Relaxed structures: amorphous Ca70Zr22Co8

A learned potential made each cell by melting and quenching, and DFT then relaxed it at 0 K.

A cell of the glass, with its volume free (70 Ca, 8 Co and 22 Zr atoms), relaxed in r2SCAN:
100
Lattice="15.3136 0 0 0 15.3136 0 0 0 15.3136" pbc="T T T"
Ca 5.85 9.801 0.015
Ca 8.662 12.043 0.052
Co 8.323 0.617 0.443
Ca 0.192 11.776 0.462
Co 4.584 6.89 0.727
Zr 6.059 1.559 0.875
Ca 2.158 8.657 0.858
Ca 14.842 2.283 1.014
Zr 7.954 4.054 1.001
Ca 10.707 6.187 1.258
Ca 10.687 14.611 1.55
Ca 11.732 11.109 1.764
Ca 4.29 12.746 1.812
Ca 3.326 2.981 2.028
Zr 7.385 14.244 2.076
Ca 14.38 5.754 2.152
Zr 5.736 5.763 2.469
Ca 8.329 8.877 2.537
Co 6.278 3.31 2.668
Zr 8.673 1.752 2.821
Ca 14.184 14.451 2.75
Co 6.917 11.631 2.942
Ca 14.713 9.111 3.325
Ca 4.634 9.371 3.282
Ca 2.46 6.225 3.633
Ca 12.052 3.125 3.701
Ca 2.445 15.301 3.694
Zr 5.764 0.849 3.864
Zr 9.042 12.46 3.966
Ca 8.546 5.343 4.297
Ca 1.571 11.984 4.271
Co 8.066 15.168 4.387
Ca 11.336 8.231 4.625
Zr 6.009 13.268 4.747
Co 7.188 2.601 4.815
Ca 0.525 2.967 4.816
Ca 12.928 11.777 5.206
Ca 10.984 14.886 5.337
Zr 7.203 10.478 5.404
Ca 4.542 3.409 5.477
Ca 14.329 6.071 6.073
Ca 1.772 8.905 6.147
Zr 4.411 11.132 6.196
Ca 5.412 7.72 6.28
Co 8.487 13.642 6.294
Ca 9.525 2.55 6.387
Ca 14.866 14.907 6.366
Zr 6.98 0.578 6.684
Zr 8.977 8.245 7.035
Zr 9.607 11.346 6.996
Ca 3.657 14.572 7.088
Ca 12.859 2.346 7.725
Ca 7.032 5.015 7.695
Ca 2.531 5.485 7.674
Zr 6.63 12.708 7.653
Ca 13.018 9.152 7.852
Ca 11.043 5.744 8.13
Ca 0.727 11.994 8.08
Zr 7.289 9.986 8.5
Zr 9.205 14.833 8.451
Ca 1.271 2.095 8.741
Ca 12.07 12.686 8.844
Ca 4.914 2.548 9.377
Ca 1.122 8.487 9.578
Zr 10.091 9.829 9.581
Ca 4.05 11.268 9.556
Zr 8.899 12.368 9.781
Ca 8.606 2.688 9.94
Ca 14.542 5.124 9.922
Ca 4.903 7.71 10.207
Ca 14.113 14.997 10.296
Ca 8.453 7.119 10.359
Ca 6.358 14.635 10.409
Ca 2.434 14.402 11.162
Ca 12.448 7.924 11.318
Ca 2.734 5.044 11.397
Ca 11.944 2.498 11.462
Ca 14.979 11.383 11.722
Ca 7.019 10.594 11.901
Zr 6.227 5.221 12.262
Ca 9.75 14.724 12.405
Ca 0.328 2.252 12.539
Ca 11.401 11.499 12.504
Co 6.733 7.587 12.677
Ca 0.807 7.882 12.931
Ca 4.074 2.055 13.047
Ca 9.64 5.186 13.077
Ca 3.134 11.061 13.23
Ca 7.665 2.188 13.367
Zr 4.368 7.243 13.669
Ca 13.484 5.122 13.827
Ca 9.526 8.697 13.773
Ca 5.919 14.032 14.017
Ca 13.477 14.616 14.054
Zr 5.323 4.423 15.028
Ca 1.945 5.135 15.001
Zr 7.085 6.736 15.04
Ca 13.314 8.69 15.009
Ca 2.073 15.028 15.117
Ca 10.95 2.404 15.294

A cell of the glass, with its volume free (70 Ca, 8 Co and 22 Zr atoms), relaxed in r2SCAN:
100
Lattice="15.3453 0 0 0 15.3453 0 0 0 15.3453" pbc="T T T"
Co 6.56 8.269 0.15
Ca 12.154 6.942 0.32
Zr 4.186 8.098 0.353
Ca 1.216 1.551 0.725
Zr 14.537 4.672 0.723
Ca 8.558 5.677 0.759
Zr 0.803 7.326 0.776
Ca 4.986 4.551 1.112
Ca 3.46 13.492 1.117
Co 2.904 6.289 1.506
Ca 5.989 10.824 1.683
Ca 2.05 10.361 2.108
Ca 10.79 15.269 2.212
Ca 13.239 10.125 2.384
Ca 7.779 2.305 2.49
Zr 1.559 4.727 2.644
Ca 14.932 13.817 2.749
Ca 6.355 7.564 3.045
Ca 11.246 4.344 3.062
Ca 9.417 11.645 3.129
Ca 14.107 2.178 3.313
Ca 10.205 7.88 3.446
Ca 3.551 1.663 3.521
Ca 14.233 6.734 3.627
Ca 6.349 14.249 3.649
Ca 2.72 7.615 4.107
Ca 2.575 13.718 5.007
Ca 4.808 10.823 5.136
Ca 4.578 4.792 5.208
Ca 0.227 10.892 5.202
Ca 12.282 13.197 5.242
Ca 10.868 1.601 5.643
Ca 8.392 5.208 5.562
Ca 0.704 4.09 6.026
Ca 12.083 9.501 6.108
Ca 8.112 9.575 6.07
Ca 7.069 1.722 6.405
Ca 8.74 13.52 6.438
Ca 15.15 0.188 6.568
Ca 12.207 5.675 6.632
Ca 0.491 7.7 6.97
Ca 3.435 2.002 7.414
Ca 5.177 14.038 7.482
Ca 4.957 7.779 7.834
Ca 2.681 10.795 8.153
Ca 13.428 2.766 8.436
Ca 14.282 12.255 8.362
Ca 9.479 7.308 8.663
Zr 2.628 5.243 8.832
Ca 11.508 14.892 8.913
Ca 10.369 11.191 8.962
Ca 9.751 3.19 9.091
Ca 6.508 11.222 9.176
Ca 6.166 4.408 9.498
Ca 2.038 14.281 9.465
Zr 14.946 5.589 9.623
Ca 13.522 8.796 9.598
Zr 1.278 2.61 9.858
Zr 12.064 5.616 10.035
Ca 7.903 15.03 9.952
Zr 1.679 7.817 10.155
Co 3.433 3.806 10.518
Ca 4.628 1.203 10.828
Co 14.604 3.529 11.103
Ca 14.382 0.391 11.185
Zr 4.218 6.648 11.217
Ca 7.261 8.461 11.296
Ca 0.88 10.937 11.445
Co 15.064 7.32 11.535
Zr 4.054 9.879 11.475
Zr 12.227 3.045 11.585
Zr 1.444 5.109 11.934
Ca 12.75 12.331 11.857
Ca 11.037 8.707 12.032
Ca 8.792 11.95 12.257
Ca 5.067 13.118 12.306
Ca 9.689 5.443 12.358
Zr 13.494 5.671 12.642
Ca 10.548 0.071 12.729
Zr 2.015 2.144 12.747
Zr 4.333 4.003 12.779
Co 4.767 8.335 13.135
Zr 2.025 7.935 13.179
Ca 1.709 14.21 13.213
Ca 7.703 2.603 13.377
Zr 14.683 3.009 13.499
Ca 14.182 8.957 13.719
Zr 6.221 6.456 13.791
Zr 6.058 10.221 13.881
Co 3.801 6.111 13.971
Co 0.001 6.211 14.118
Zr 3.076 10.792 14.175
Ca 4.672 1.163 14.834
Ca 13.569 15.313 14.813
Zr 2.004 4.579 14.915
Ca 11.464 3.099 14.987
Ca 15.246 11.894 15.079
Ca 9.06 9.22 15.219
Ca 11.369 12.183 15.218
Ca 7.69 13.893 15.308

A cell of the glass, with its volume free (70 Ca, 8 Co and 22 Zr atoms), relaxed in r2SCAN:
100
Lattice="15.2987 0 0 0 15.2987 0 0 0 15.2987" pbc="T T T"
Zr 0.936 11.785 0.085
Zr 4.02 7.375 0.336
Co 1.179 8.857 0.327
Ca 12.289 11.543 0.272
Ca 2.16 3.968 0.487
Zr 14.213 6.936 0.454
Ca 9.221 3.155 0.707
Ca 7.234 6.518 0.659
Co 8.884 12.698 0.966
Co 4.977 11.854 1.401
Co 2.75 12.582 1.426
Ca 9.189 9.639 1.532
Zr 3.086 9.956 1.671
Ca 14.021 14.468 1.683
Zr 1.531 6.943 1.855
Ca 14.197 3.941 2.113
Ca 11.107 6.109 2.153
Ca 14.497 9.72 2.31
Ca 8.085 15.266 2.332
Zr 7.119 11.924 2.499
Ca 4.52 14.463 2.502
Ca 5.277 3.816 2.755
Zr 5.997 9.109 2.796
Zr 4.235 7.14 3.245
Ca 1.528 1.325 3.296
Ca 11.493 1.584 3.359
Ca 10.567 12.778 3.392
Ca 1.192 12.732 3.68
Ca 7.741 6.402 4.285
Ca 11.311 8.963 4.634
Ca 4.488 11.606 4.718
Ca 14.318 6.737 4.778
Ca 1.912 8.972 4.766
Ca 2.324 4.898 5.012
Ca 8.306 2.515 5.238
Ca 7.988 10.222 5.399
Ca 13.339 14.3 5.37
Ca 4.591 1.324 5.611
Ca 14.464 2.664 5.839
Ca 11.245 4.885 5.796
Ca 7.393 13.892 5.779
Ca 14.28 10.828 5.993
Ca 4.928 8.108 6.576
Ca 1.289 14.856 6.84
Ca 5.701 4.55 7.038
Ca 10.555 12.247 7.436
Ca 11.349 1.189 7.52
Ca 9.016 7.455 7.566
Ca 2.279 11.43 7.969
Ca 1.115 7.982 8.33
Ca 12.589 8.641 8.254
Ca 2.248 2.792 8.399
Ca 6.005 10.98 8.616
Ca 13.902 5.013 8.71
Ca 4.554 14.577 8.674
Ca 8.002 0.626 8.824
Ca 9.18 4.097 8.941
Ca 13.992 12.86 9.014
Ca 14.33 1.43 9.882
Ca 6.417 6.785 10.111
Ca 9.188 10.051 10.099
Ca 5.57 2.866 10.442
Zr 3.79 9.046 10.556
Ca 2.703 5.792 10.686
Ca 10.957 14.134 10.943
Ca 1.509 14.381 10.852
Ca 11.445 6.541 11.135
Ca 7.19 13.182 11.134
Zr 0.832 10.582 11.208
Zr 3.553 11.976 11.22
Zr 14.654 7.809 11.267
Ca 12.477 10.474 11.596
Ca 11.456 2.661 11.654
Co 1.742 8.314 11.731
Zr 14.643 4.767 12.211
Ca 4.632 15.128 12.342
Ca 1.993 2.614 12.369
Zr 5.683 10.556 12.413
Ca 8.135 1.041 12.74
Ca 8.543 4.734 12.704
Zr 4.824 7.624 12.967
Ca 8.118 8.228 12.964
Co 1.695 12.203 13.004
Ca 14.215 13.449 13.061
Co 13.771 6.813 13.293
Zr 2.83 9.754 13.614
Ca 9.233 11.551 13.62
Ca 5.076 4.518 13.698
Zr 1.441 6.798 13.82
Zr 14.902 9.436 13.872
Ca 14.023 1.929 14.284
Zr 12.349 4.931 14.28
Ca 11.464 8.179 14.313
Zr 3.906 12.52 14.402
Co 14.8 4.751 14.68
Ca 10.599 14.848 15.049
Ca 1.896 15.068 15.044
Zr 6.796 13.273 15.067
Zr 5.937 10.093 15.215
Ca 5.501 1.403 15.258

A cell of the glass, with its volume free (70 Ca, 8 Co and 22 Zr atoms), relaxed in r2SCAN:
100
Lattice="15.318 0 0 0 15.318 0 0 0 15.318" pbc="T T T"
Zr 13.019 8.251 0.156
Ca 10.993 14.503 0.197
Zr 2.891 9.227 0.332
Zr 0.904 2.772 0.492
Co 1.073 7.576 0.745
Zr 1.975 12.209 0.652
Zr 14.731 5.609 0.783
Ca 6.402 9.226 0.993
Zr 15.269 9.922 1.083
Ca 5.82 12.905 1.175
Ca 7.456 1.111 1.42
Co 13.907 3.219 1.533
Ca 4.508 6.369 1.572
Ca 14.171 13.258 1.726
Ca 3.192 0.176 1.755
Ca 11.531 5.408 1.849
Ca 7.83 4.807 2.376
Ca 11.694 10.475 2.404
Ca 11.471 1.854 2.636
Co 1.532 10.751 2.811
Zr 3.906 10.72 2.881
Zr 1.952 8.303 3.046
Ca 15.172 1.138 3.21
Ca 1.708 4.664 3.257
Ca 9.206 13.413 3.279
Ca 14.057 7.655 3.405
Ca 4.914 2.927 3.616
Ca 9.095 8.125 3.725
Ca 1.919 13.241 4.135
Ca 13.65 4.209 4.51
Ca 5.699 14.477 4.504
Ca 5.088 7.651 4.693
Ca 14.572 10.848 4.781
Ca 6.693 10.968 5.02
Ca 8.475 1.623 5.078
Ca 12.601 14.205 5.124
Ca 10.184 4.816 5.494
Ca 2.903 1.093 5.93
Ca 2.589 10.209 5.963
Ca 10.47 11.004 6.033
Ca 6.372 4.688 6.35
Ca 12.149 7.839 6.335
Ca 0.736 6.671 6.534
Ca 15.19 2.289 7.119
Ca 11.576 1.548 7.374
Ca 8.336 7.527 7.488
Ca 8.578 13.872 7.47
Ca 4.269 13.119 7.598
Ca 0.485 13.546 7.664
Ca 6.062 1.4 8.093
Ca 3.067 4.274 8.167
Ca 4.15 7.837 8.367
Ca 14.777 9.696 8.418
Ca 12.958 5.139 8.604
Ca 12.297 13.026 8.816
Ca 9.027 3.613 8.885
Ca 6.856 10.603 8.888
Ca 10.837 9.489 9.454
Ca 2.725 0.932 9.919
Ca 14.174 0.658 10.103
Ca 2.552 10.528 10.137
Ca 6.202 5.682 10.184
Zr 0.247 3.742 10.318
Zr 1.063 6.834 10.449
Ca 6.16 13.801 10.664
Ca 9.893 0.428 10.802
Zr 13.358 7.774 10.952
Co 14.332 5.588 11.236
Ca 9.877 6.302 11.312
Co 0.236 9.105 11.254
Zr 13.838 10.901 11.455
Ca 12.359 3.239 11.66
Ca 9.982 12.144 11.675
Ca 1.106 13.388 11.737
Ca 6.643 2.293 11.921
Ca 3.124 4.25 11.989
Ca 7.511 9.161 12.283
Ca 3.671 7.844 12.599
Ca 13.074 14.147 12.775
Zr 0.917 1.711 12.901
Zr 11.391 9.096 12.9
Zr 15.037 4.256 13.333
Co 13.805 9.189 13.315
Ca 4.526 11.43 13.439
Zr 12.54 6.151 13.494
Zr 0.227 7.346 13.509
Zr 0.875 10.442 13.506
Ca 3.89 15.138 13.524
Ca 7.778 14.477 13.755
Ca 6.63 5.677 13.932
Ca 10.034 3.131 14.408
Co 15.172 12.529 14.355
Zr 13.05 11.258 14.519
Zr 13.627 1.672 14.694
Zr 0.642 14.863 14.739
Co 12.873 4.037 14.925
Zr 2.111 5.524 15.021
Ca 9.316 11.232 15.124
Ca 4.478 3.001 15.209
Ca 9.584 7.473 15.177

A cell of the glass, with its volume free (70 Ca, 8 Co and 22 Zr atoms), relaxed in r2SCAN:
100
Lattice="15.3211 0 0 0 15.3211 0 0 0 15.3211" pbc="T T T"
Ca 6.443 6.434 0.328
Ca 13.34 0.116 0.424
Ca 9.091 9.495 0.513
Ca 4.166 14.58 0.549
Ca 7.391 1.68 0.684
Ca 2.399 10.997 0.877
Ca 9.772 5.32 1.137
Ca 1.245 1.859 1.347
Ca 10.231 13.157 1.322
Ca 1.369 5.979 1.854
Ca 13.385 4.391 2.091
Zr 4.072 8.309 2.222
Ca 12.396 8.299 2.228
Ca 13.848 11.801 2.189
Ca 10.722 1.668 2.422
Ca 6.192 11.202 2.574
Ca 4.655 5.107 3.255
Zr 0.636 9.204 3.296
Ca 1.439 13.566 3.351
Ca 4.363 1.431 3.632
Ca 7.5 7.639 3.568
Ca 7.792 14.734 3.565
Ca 7.799 3.51 4.081
Ca 14.077 1.067 4.212
Ca 9.788 10.447 4.298
Zr 3.26 10.413 4.366
Co 5.042 8.725 4.469
Ca 10.862 6.246 4.702
Zr 14.689 6.835 4.678
Zr 2.705 7.321 4.735
Co 0.161 11.192 4.702
Ca 11.787 13.533 4.789
Ca 1.213 3.935 5.114
Zr 13.291 9.802 5.242
Ca 4.776 13.431 5.38
Zr 6.348 10.256 5.958
Co 11.175 8.64 6.101
Ca 10.335 1.346 6.182
Ca 1.836 0.182 6.419
Zr 5.687 7.072 6.436
Zr 0.77 8.976 6.388
Ca 12.91 4.15 6.538
Co 13.272 7.39 6.458
Zr 1.825 11.854 6.538
Ca 8.481 12.965 6.677
Ca 4.483 3.774 6.807
Zr 8.786 8.249 6.865
Ca 6.843 1.037 7.098
Zr 3.639 9.331 7.184
Ca 14.104 12.436 7.186
Ca 8.568 4.827 7.374
Zr 2.721 6.428 7.669
Zr 10.957 10.374 7.735
Zr 15.033 6.356 7.916
Ca 13.597 0.76 7.992
Zr 11.535 7.137 8.179
Co 5.921 9.088 8.203
Zr 13.733 9.284 8.333
Ca 4.593 12.08 8.665
Ca 0.987 2.938 8.756
Co 4.824 6.578 8.833
Zr 7.942 10.402 8.786
Co 1.341 8.069 8.939
Zr 1.428 10.485 9.055
Ca 11.069 13.726 9.116
Ca 4.052 0.661 9.39
Zr 7.105 7.354 9.401
Co 9.436 8.412 9.445
Ca 1.072 13.882 9.834
Ca 6.056 3.882 9.94
Ca 9.794 1.946 10.053
Zr 3.627 8.339 10.076
Ca 7.412 13.989 10.189
Ca 13.233 4.285 10.428
Zr 11.554 8.906 10.579
Ca 9.903 5.669 10.686
Ca 2.404 5.282 10.831
Ca 13.689 11.629 10.917
Ca 14.868 7.742 11.198
Ca 5.978 10.287 11.296
Ca 9.626 11.482 11.551
Ca 13.541 0.471 11.747
Ca 5.5 6.458 12.171
Ca 3.94 13.264 12.334
Ca 1.933 10.284 12.361
Ca 8.658 8.206 12.525
Ca 6.013 1.049 12.628
Ca 1.945 1.358 12.583
Ca 8.129 4.013 13.241
Ca 10.06 15.091 13.245
Ca 11.965 6.892 13.739
Ca 11.644 3.078 13.929
Ca 15.275 4.446 13.852
Ca 12.117 10.922 14.116
Ca 0.417 13.319 14.052
Ca 2.798 7.228 14.182
Ca 7.269 12.916 14.285
Ca 5.345 9.77 14.571
Ca 4.122 3.617 14.767
Ca 14.968 8.746 15.083

A cell of the glass, with its volume free (70 Ca, 8 Co and 22 Zr atoms), relaxed in r2SCAN:
100
Lattice="15.2908 0 0 0 15.2908 0 0 0 15.2908" pbc="T T T"
Ca 4.792 9.951 0.258
Ca 10.216 2.634 0.542
Ca 12.801 12.519 0.603
Ca 13.58 4.807 0.699
Ca 6.505 3.762 0.826
Ca 1.925 3.581 1.12
Ca 1.507 13.034 1.39
Ca 14.294 0.879 1.461
Ca 14.376 9.279 1.518
Ca 4.141 0.921 1.642
Ca 8.825 12.313 1.595
Ca 7.683 0.381 1.996
Ca 7.865 8.682 2.024
Ca 4.749 6.327 2.717
Ca 5.213 12.506 2.752
Ca 2.364 9.491 2.92
Ca 11.074 14.969 2.95
Ca 8.865 5.177 3.295
Ca 12.083 6.814 3.304
Ca 0.688 6.144 3.5
Ca 11.229 10.417 3.55
Zr 11.752 3.024 3.732
Co 9.243 2.318 3.85
Ca 14.156 12.552 4.103
Zr 0.066 3.076 4.2
Zr 6.608 2.772 4.323
Zr 3.477 3.478 4.293
Ca 1.747 0.33 4.396
Co 13.433 4.582 4.828
Ca 5.402 9.433 4.967
Zr 13.561 0.685 5.098
Ca 5.328 15.141 5.151
Zr 8.743 0.362 5.389
Ca 2.478 12.099 5.36
Ca 8.333 12.205 5.446
Co 11.123 1.299 5.613
Ca 14.871 8.883 5.727
Ca 8.928 8.363 5.855
Co 1.895 3.503 6.067
Zr 9.44 3.417 6.225
Ca 6.502 5.458 6.247
Zr 11.358 14.017 6.233
Ca 2.997 6.406 6.447
Co 7.267 2.065 6.62
Zr 15.103 4.979 6.577
Zr 12.562 3.081 6.784
Ca 11.884 6.307 6.823
Zr 4.744 2.712 6.893
Zr 0.242 1.942 7.083
Ca 11.907 10.534 7.131
Ca 14.937 13.222 7.592
Ca 5.334 12.203 7.66
Co 9.227 13.763 7.817
Ca 2.966 15.118 7.937
Zr 7.149 0.004 8.138
Zr 13.16 0.513 8.238
Zr 10.131 0.956 8.251
Ca 2.319 9.824 8.39
Ca 5.875 8.624 8.501
Zr 11.486 13.213 8.949
Zr 7.791 2.999 8.955
Zr 10.738 3.931 9.079
Ca 2.092 3.97 9.139
Ca 8.701 6.429 9.086
Ca 8.637 11.053 9.175
Zr 13.974 3.63 9.4
Ca 14.775 7.029 9.378
Co 12.166 2.164 10.058
Ca 5.213 5.489 10.058
Ca 11.487 8.434 10.105
Ca 14.433 10.76 10.348
Co 7.685 0.951 10.427
Ca 0.29 0.881 10.511
Ca 4.835 1.663 10.458
Zr 9.115 14.281 10.52
Ca 2.353 12.878 10.865
Ca 5.937 13.642 10.867
Zr 12.015 15.113 10.976
Zr 9.893 1.896 11.3
Ca 2.445 7.536 11.543
Ca 4.946 10.152 11.715
Ca 11.728 5.116 11.959
Ca 11.261 11.641 12.058
Ca 8.462 8.408 12.221
Ca 7.909 4.336 12.316
Ca 0.376 4.546 12.586
Ca 14.504 13.585 12.989
Ca 13.124 1.976 13.152
Ca 13.852 8.054 13.192
Ca 3.971 3.84 13.317
Ca 7.005 0.822 13.413
Ca 7.776 11.849 13.521
Ca 1.885 0.747 13.791
Ca 1.416 10.578 13.791
Ca 5.758 6.911 14.071
Ca 10.406 14.665 14.056
Ca 4.391 13.363 14.264
Ca 9.853 6.157 15.108
Ca 10.854 9.561 15.102
Ca 1.972 7.08 15.214
